Relaxed structures: MgI2 on WSSe

In the stack, the two sheets are strained by up to about 3% to share a cell.

The stack (I8Mg4S7Se7W7), relaxed in r2SCAN+rVV10:
33
Lattice="8.4403 0 0 -4.2201 7.3095 0 0 0 24.251" pbc="T T F"
S 3.618 0.701 6.979
S 0.604 1.738 6.98
S 6.024 2.785 6.979
S 3.014 3.826 6.981
S 0 4.871 6.972
S -3.02 5.917 6.978
S 2.411 6.963 6.98
W 8.439 0.001 8.527
W 5.426 1.045 8.528
W 2.411 2.087 8.53
W -0.606 3.131 8.521
W 4.82 4.178 8.528
W 1.808 5.22 8.523
W -1.206 6.267 8.517
Se 3.621 0.691 10.245
Se 0.598 1.742 10.249
Se 6.027 2.79 10.246
Se -0.005 4.872 10.227
Se -3.009 5.922 10.242
Se 2.41 6.956 10.248
Se 3.01 3.828 10.251
I 2.416 1.392 13.925
I 6.642 1.388 13.924
I 0.316 5.048 13.946
I 4.525 5.036 13.927
Mg 0.316 0.171 15.587
Mg 4.539 0.171 15.59
Mg -1.793 3.823 15.59
Mg 2.43 3.824 15.591
I 0.308 2.606 17.232
I 4.53 2.606 17.231
I -1.802 6.263 17.23
I 2.421 6.263 17.233
